Relaxed structures from a DFT study of CHNH adsorbed on Ir(111)

They can include metastable forms and reference structures, such as a clean host or a free molecule. Learned potentials proposed many of the starting structures, and made any amorphous part.

A slab (CH2Ir96N), relaxed in rev-vdW-DF2 with the first 64 atoms held:
100
Lattice="10.9144 0 0 -5.4572 9.4522 0 0 0 27.5" pbc="T T F"
Ir 1.364 0.788 6
Ir 4.093 0.788 6
Ir 6.822 0.788 6
Ir 9.55 0.788 6
Ir 0 3.151 6
Ir 2.729 3.151 6
Ir 5.457 3.151 6
Ir 8.186 3.151 6
Ir -1.364 5.514 6
Ir 1.364 5.514 6
Ir 4.093 5.514 6
Ir 6.822 5.514 6
Ir -2.729 7.877 6
Ir 0 7.877 6
Ir 2.729 7.877 6
Ir 5.457 7.877 6
Ir 0 0 8.228
Ir 2.729 0 8.228
Ir 5.457 0 8.228
Ir 8.186 0 8.228
Ir -1.364 2.363 8.228
Ir 1.364 2.363 8.228
Ir 4.093 2.363 8.228
Ir 6.822 2.363 8.228
Ir -2.729 4.726 8.228
Ir 0 4.726 8.228
Ir 2.729 4.726 8.228
Ir 5.457 4.726 8.228
Ir -4.093 7.089 8.228
Ir -1.364 7.089 8.228
Ir 1.364 7.089 8.228
Ir 4.093 7.089 8.228
Ir 0 1.575 10.456
Ir 2.729 1.575 10.456
Ir 5.457 1.575 10.456
Ir 8.186 1.575 10.456
Ir -1.364 3.938 10.456
Ir 1.364 3.938 10.456
Ir 4.093 3.938 10.456
Ir 6.822 3.938 10.456
Ir -2.729 6.301 10.456
Ir 0 6.301 10.456
Ir 2.729 6.301 10.456
Ir 5.457 6.301 10.456
Ir -4.093 8.665 10.456
Ir -1.364 8.665 10.456
Ir 1.364 8.665 10.456
Ir 4.093 8.665 10.456
Ir 1.364 0.788 12.684
Ir 4.093 0.788 12.684
Ir 6.822 0.788 12.684
Ir 9.55 0.788 12.684
Ir 0 3.151 12.684
Ir 2.729 3.151 12.684
Ir 5.457 3.151 12.684
Ir 8.186 3.151 12.684
Ir -1.364 5.514 12.684
Ir 1.364 5.514 12.684
Ir 4.093 5.514 12.684
Ir 6.822 5.514 12.684
Ir -2.729 7.877 12.684
Ir 0 7.877 12.684
Ir 2.729 7.877 12.684
Ir 5.457 7.877 12.684
Ir 10.912 0.001 14.895
Ir -1.362 2.364 14.904
Ir 1.363 2.367 14.898
Ir 4.098 2.358 14.899
Ir 6.826 2.357 14.898
Ir -2.717 4.728 14.9
Ir 0.007 4.737 14.913
Ir 2.727 4.725 14.894
Ir 5.464 4.724 14.898
Ir -4.084 7.087 14.902
Ir -1.341 7.08 14.908
Ir 1.363 7.084 14.91
Ir 4.091 7.089 14.899
Ir -2.718 9.446 14.897
Ir 0.022 9.434 14.922
Ir 2.718 9.438 14.933
Ir 0.009 1.573 17.08
Ir 2.734 1.574 17.079
Ir 5.46 1.593 17.082
Ir 8.202 1.587 17.087
Ir -1.358 3.938 17.086
Ir 1.382 3.922 17.078
Ir 4.106 3.928 17.082
Ir 6.835 3.933 17.081
Ir -2.733 6.294 17.086
Ir 2.786 6.268 17.062
Ir 5.473 6.296 17.082
Ir -4.09 8.664 17.08
Ir -1.401 8.682 17.063
Ir 4.123 8.659 17.081
Ir 0.001 6.294 17.236
Ir 1.378 8.684 17.179
C 0.428 6.912 19.072
N 1.067 8.046 19.102
H 0.187 6.385 20.008
H 1.376 8.484 19.974

A slab (CH2Ir96N), relaxed in rev-vdW-DF2 with the first 64 atoms held:
100
Lattice="10.9144 0 0 -5.4572 9.4522 0 0 0 27.5" pbc="T T F"
Ir 1.364 0.788 6
Ir 4.093 0.788 6
Ir 6.822 0.788 6
Ir 9.55 0.788 6
Ir 0 3.151 6
Ir 2.729 3.151 6
Ir 5.457 3.151 6
Ir 8.186 3.151 6
Ir -1.364 5.514 6
Ir 1.364 5.514 6
Ir 4.093 5.514 6
Ir 6.822 5.514 6
Ir -2.729 7.877 6
Ir 0 7.877 6
Ir 2.729 7.877 6
Ir 5.457 7.877 6
Ir 0 0 8.228
Ir 2.729 0 8.228
Ir 5.457 0 8.228
Ir 8.186 0 8.228
Ir -1.364 2.363 8.228
Ir 1.364 2.363 8.228
Ir 4.093 2.363 8.228
Ir 6.822 2.363 8.228
Ir -2.729 4.726 8.228
Ir 0 4.726 8.228
Ir 2.729 4.726 8.228
Ir 5.457 4.726 8.228
Ir -4.093 7.089 8.228
Ir -1.364 7.089 8.228
Ir 1.364 7.089 8.228
Ir 4.093 7.089 8.228
Ir 0 1.575 10.456
Ir 2.729 1.575 10.456
Ir 5.457 1.575 10.456
Ir 8.186 1.575 10.456
Ir -1.364 3.938 10.456
Ir 1.364 3.938 10.456
Ir 4.093 3.938 10.456
Ir 6.822 3.938 10.456
Ir -2.729 6.301 10.456
Ir 0 6.301 10.456
Ir 2.729 6.301 10.456
Ir 5.457 6.301 10.456
Ir -4.093 8.665 10.456
Ir -1.364 8.665 10.456
Ir 1.364 8.665 10.456
Ir 4.093 8.665 10.456
Ir 1.364 0.788 12.684
Ir 4.093 0.788 12.684
Ir 6.822 0.788 12.684
Ir 9.55 0.788 12.684
Ir 0 3.151 12.684
Ir 2.729 3.151 12.684
Ir 5.457 3.151 12.684
Ir 8.186 3.151 12.684
Ir -1.364 5.514 12.684
Ir 1.364 5.514 12.684
Ir 4.093 5.514 12.684
Ir 6.822 5.514 12.684
Ir -2.729 7.877 12.684
Ir 0 7.877 12.684
Ir 2.729 7.877 12.684
Ir 5.457 7.877 12.684
Ir 0.01 0.005 14.896
Ir 2.735 0.001 14.91
Ir -1.352 2.362 14.894
Ir 1.371 2.373 14.91
Ir 4.092 2.364 14.899
Ir 6.824 2.36 14.897
Ir -2.719 4.727 14.897
Ir 0.009 4.722 14.909
Ir 2.714 4.714 14.91
Ir 5.455 4.723 14.903
Ir -4.084 7.091 14.897
Ir -1.347 7.077 14.932
Ir 1.353 7.069 14.923
Ir 4.09 7.081 14.894
Ir 0.004 9.446 14.898
Ir 2.731 9.446 14.898
Ir 0.006 1.562 17.077
Ir 2.744 1.571 17.086
Ir 5.47 1.571 17.083
Ir 8.195 1.563 17.082
Ir -1.397 3.91 17.06
Ir 4.12 3.931 17.087
Ir 6.83 3.931 17.079
Ir -2.736 6.295 17.081
Ir 2.786 6.317 17.06
Ir 5.476 6.299 17.08
Ir -4.085 8.661 17.082
Ir -1.357 8.677 17.084
Ir 1.385 8.679 17.08
Ir 4.111 8.661 17.08
Ir 1.388 3.928 17.237
Ir 0.003 6.321 17.184
C 0.963 4.547 19.074
N 0.333 5.685 19.105
H 1.2 4.017 20.009
H 0.029 6.125 19.978

A slab (CH2Ir96N), relaxed in rev-vdW-DF2 with the first 64 atoms held:
100
Lattice="10.9144 0 0 -5.4572 9.4522 0 0 0 27.5" pbc="T T F"
Ir 1.364 0.788 6
Ir 4.093 0.788 6
Ir 6.822 0.788 6
Ir 9.55 0.788 6
Ir 0 3.151 6
Ir 2.729 3.151 6
Ir 5.457 3.151 6
Ir 8.186 3.151 6
Ir -1.364 5.514 6
Ir 1.364 5.514 6
Ir 4.093 5.514 6
Ir 6.822 5.514 6
Ir -2.729 7.877 6
Ir 0 7.877 6
Ir 2.729 7.877 6
Ir 5.457 7.877 6
Ir 0 0 8.228
Ir 2.729 0 8.228
Ir 5.457 0 8.228
Ir 8.186 0 8.228
Ir -1.364 2.363 8.228
Ir 1.364 2.363 8.228
Ir 4.093 2.363 8.228
Ir 6.822 2.363 8.228
Ir -2.729 4.726 8.228
Ir 0 4.726 8.228
Ir 2.729 4.726 8.228
Ir 5.457 4.726 8.228
Ir -4.093 7.089 8.228
Ir -1.364 7.089 8.228
Ir 1.364 7.089 8.228
Ir 4.093 7.089 8.228
Ir 0 1.575 10.456
Ir 2.729 1.575 10.456
Ir 5.457 1.575 10.456
Ir 8.186 1.575 10.456
Ir -1.364 3.938 10.456
Ir 1.364 3.938 10.456
Ir 4.093 3.938 10.456
Ir 6.822 3.938 10.456
Ir -2.729 6.301 10.456
Ir 0 6.301 10.456
Ir 2.729 6.301 10.456
Ir 5.457 6.301 10.456
Ir -4.093 8.665 10.456
Ir -1.364 8.665 10.456
Ir 1.364 8.665 10.456
Ir 4.093 8.665 10.456
Ir 1.364 0.788 12.684
Ir 4.093 0.788 12.684
Ir 6.822 0.788 12.684
Ir 9.55 0.788 12.684
Ir 0 3.151 12.684
Ir 2.729 3.151 12.684
Ir 5.457 3.151 12.684
Ir 8.186 3.151 12.684
Ir -1.364 5.514 12.684
Ir 1.364 5.514 12.684
Ir 4.093 5.514 12.684
Ir 6.822 5.514 12.684
Ir -2.729 7.877 12.684
Ir 0 7.877 12.684
Ir 2.729 7.877 12.684
Ir 5.457 7.877 12.684
Ir 8.179 0.006 14.892
Ir -1.363 2.367 14.901
Ir 1.365 2.359 14.894
Ir 4.099 2.363 14.901
Ir 6.823 2.393 14.941
Ir -2.721 4.721 14.893
Ir -0.006 4.717 14.9
Ir 2.725 4.719 14.907
Ir 5.466 4.722 14.898
Ir -4.086 7.077 14.909
Ir -1.382 7.07 14.934
Ir 1.349 7.079 14.891
Ir 4.093 7.082 14.889
Ir -2.731 9.446 14.896
Ir -0.006 9.45 14.899
Ir 5.455 9.451 14.904
Ir 0.024 1.548 17.087
Ir 8.198 1.504 17.069
Ir 2.743 1.565 17.082
Ir 5.452 1.559 17.085
Ir 1.378 3.926 17.084
Ir 4.097 3.924 17.083
Ir -2.724 6.333 17.147
Ir 0.026 6.295 17.078
Ir 2.726 6.295 17.079
Ir 5.403 6.325 17.056
Ir 1.368 8.645 17.077
Ir -4.095 8.677 17.083
Ir -1.357 8.662 17.083
Ir 4.091 8.65 17.075
Ir -1.298 3.897 17.174
Ir 6.836 3.899 17.224
C 8.403 4.013 18.762
N 7.708 5.198 18.789
H 7.127 5.451 19.595
H 8.379 3.373 19.653
